Relaxed structures from a DFT study of HfCl4 adsorbed on bare TaC(100)

They can include metastable forms and reference structures, such as a clean host or a free molecule. Learned potentials proposed many of the starting structures, and made any amorphous part.

A slab (C52Cl4HfTa52), relaxed in rev-vdW-DF2 with the first 52 atoms held:
109
Lattice="11.3795 0 0 0 11.3795 0 0 0 28.0616" pbc="T T F"
C 0 0 5.011
Ta 2.189 0.438 5.011
C 4.377 0.875 5.011
Ta 6.565 1.313 5.011
C 8.753 1.751 5.011
Ta 10.942 2.189 5.011
C 1.751 2.626 5.011
Ta 3.939 3.064 5.011
C 6.128 3.502 5.011
Ta 8.316 3.939 5.011
C 10.504 4.377 5.011
Ta 1.313 4.815 5.011
C 3.502 5.253 5.011
Ta 5.69 5.69 5.011
C 7.878 6.128 5.011
Ta 10.066 6.565 5.011
C 0.875 7.002 5.011
Ta 3.064 7.44 5.011
C 5.253 7.878 5.011
Ta 7.44 8.316 5.011
C 9.629 8.753 5.011
Ta 0.438 9.191 5.011
C 2.626 9.629 5.011
Ta 4.815 10.066 5.011
C 7.002 10.504 5.011
Ta 9.191 10.942 5.011
Ta 0 0 7.243
C 2.189 0.438 7.243
Ta 4.377 0.875 7.243
C 6.565 1.313 7.243
Ta 8.753 1.751 7.243
C 10.942 2.189 7.243
Ta 1.751 2.626 7.243
C 3.939 3.064 7.243
Ta 6.128 3.502 7.243
C 8.316 3.939 7.243
Ta 10.504 4.377 7.243
C 1.313 4.815 7.243
Ta 3.502 5.253 7.243
C 5.69 5.69 7.243
Ta 7.878 6.128 7.243
C 10.066 6.565 7.243
Ta 0.875 7.002 7.243
C 3.064 7.44 7.243
Ta 5.253 7.878 7.243
C 7.44 8.316 7.243
Ta 9.629 8.753 7.243
C 0.438 9.191 7.243
Ta 2.626 9.629 7.243
C 4.815 10.066 7.243
Ta 7.002 10.504 7.243
C 9.191 10.942 7.243
Ta 2.18 0.445 9.403
Ta 6.559 1.343 9.425
Ta 10.934 2.18 9.403
Ta 3.967 3.114 9.438
Ta 8.265 3.967 9.438
Ta 1.343 4.821 9.425
Ta 10.036 6.559 9.425
Ta 3.114 7.413 9.438
Ta 7.413 8.265 9.438
Ta 0.445 9.2 9.403
Ta 4.821 10.037 9.425
Ta 9.2 10.934 9.403
C 0 0 9.489
C 4.375 0.877 9.491
C 8.749 1.758 9.491
C 1.758 2.63 9.491
C 6.122 3.514 9.491
C 10.502 4.375 9.491
C 3.514 5.258 9.491
C 7.865 6.122 9.491
C 0.877 7.005 9.491
C 5.258 7.865 9.491
C 9.622 8.749 9.491
C 2.63 9.622 9.491
C 7.005 10.502 9.491
Ta 5.69 5.69 9.674
Ta 0 0 11.561
Ta 4.36 0.85 11.557
Ta 8.776 1.744 11.559
Ta 1.744 2.604 11.559
Ta 10.529 4.36 11.557
Ta 0.85 7.019 11.557
Ta 9.636 8.776 11.558
Ta 2.604 9.636 11.559
Ta 7.019 10.529 11.557
C 2.185 0.439 11.733
C 6.569 1.289 11.72
C 10.94 2.185 11.733
C 3.921 3.046 11.71
Ta 6.134 3.424 11.679
C 8.334 3.921 11.71
C 1.289 4.81 11.72
Ta 3.423 5.245 11.679
Ta 7.956 6.134 11.679
C 10.09 6.569 11.72
C 3.046 7.458 11.71
Ta 5.245 7.956 11.679
C 7.458 8.334 11.71
C 0.439 9.195 11.733
C 4.81 10.09 11.72
C 9.195 10.94 11.733
C 5.69 5.69 11.857
Hf 5.69 5.69 13.947
Cl 6.165 3.294 14.322
Cl 3.293 5.214 14.321
Cl 8.086 6.166 14.321
Cl 5.214 8.086 14.323

A slab (C52Cl4HfTa52), relaxed in vdW-DF2 with the first 52 atoms held:
109
Lattice="11.6168 0 0 0 11.6168 0 0 0 28.6468" pbc="T T F"
C 0 0 5.116
Ta 2.235 0.447 5.116
C 4.468 0.893 5.116
Ta 6.702 1.34 5.116
C 8.936 1.787 5.116
Ta 11.17 2.235 5.116
C 1.787 2.68 5.116
Ta 4.021 3.128 5.116
C 6.255 3.575 5.116
Ta 8.49 4.021 5.116
C 10.723 4.468 5.116
Ta 1.34 4.915 5.116
C 3.575 5.362 5.116
Ta 5.808 5.808 5.116
C 8.043 6.255 5.116
Ta 10.276 6.702 5.116
C 0.893 7.148 5.116
Ta 3.128 7.596 5.116
C 5.362 8.043 5.116
Ta 7.596 8.49 5.116
C 9.83 8.936 5.116
Ta 0.447 9.383 5.116
C 2.68 9.83 5.116
Ta 4.915 10.276 5.116
C 7.148 10.723 5.116
Ta 9.383 11.17 5.116
Ta 0 0 7.394
C 2.235 0.447 7.394
Ta 4.468 0.893 7.394
C 6.702 1.34 7.394
Ta 8.936 1.787 7.394
C 11.17 2.235 7.394
Ta 1.787 2.68 7.394
C 4.021 3.128 7.394
Ta 6.255 3.575 7.394
C 8.49 4.021 7.394
Ta 10.723 4.468 7.394
C 1.34 4.915 7.394
Ta 3.575 5.362 7.394
C 5.808 5.808 7.394
Ta 8.043 6.255 7.394
C 10.276 6.702 7.394
Ta 0.893 7.148 7.394
C 3.128 7.596 7.394
Ta 5.362 8.043 7.394
C 7.596 8.49 7.394
Ta 9.83 8.936 7.394
C 0.447 9.383 7.394
Ta 2.68 9.83 7.394
C 4.915 10.276 7.394
Ta 7.148 10.723 7.394
C 9.383 11.17 7.394
Ta 2.22 0.455 9.582
Ta 6.693 1.379 9.616
Ta 11.162 2.22 9.582
Ta 4.062 3.2 9.64
Ta 8.417 4.062 9.64
Ta 1.379 4.924 9.616
Ta 10.237 6.693 9.616
Ta 3.2 7.555 9.64
Ta 7.555 8.417 9.64
Ta 0.455 9.397 9.582
Ta 4.924 10.238 9.616
Ta 9.397 11.162 9.582
C 0 0 9.706
C 4.464 0.893 9.702
C 8.932 1.797 9.706
C 1.797 2.685 9.706
C 6.246 3.594 9.706
C 10.724 4.464 9.702
C 3.594 5.37 9.706
C 8.023 6.246 9.706
C 0.893 7.152 9.702
C 5.37 8.023 9.706
C 9.82 8.932 9.706
C 2.685 9.82 9.706
C 7.152 10.724 9.702
Ta 5.808 5.808 9.957
Ta 0 0 11.807
Ta 4.439 0.849 11.796
Ta 8.973 1.788 11.801
Ta 1.788 2.644 11.801
Ta 10.768 4.439 11.796
Ta 0.849 7.178 11.796
Ta 9.829 8.973 11.801
Ta 2.644 9.829 11.801
Ta 7.177 10.768 11.796
Ta 6.254 3.455 11.936
Ta 3.454 5.363 11.936
Ta 8.162 6.254 11.936
Ta 5.363 8.162 11.936
C 2.229 0.447 11.974
C 6.707 1.312 11.964
C 11.17 2.229 11.974
C 4.002 3.107 11.957
C 8.509 4.002 11.957
C 1.312 4.909 11.964
C 10.305 6.707 11.964
C 3.107 7.615 11.957
C 7.615 8.51 11.957
C 0.447 9.388 11.974
C 4.909 10.305 11.964
C 9.388 11.17 11.974
C 5.808 5.809 12.179
Hf 5.808 5.809 14.283
Cl 6.281 3.361 14.67
Cl 3.36 5.336 14.669
Cl 8.256 6.281 14.669
Cl 5.336 8.256 14.67
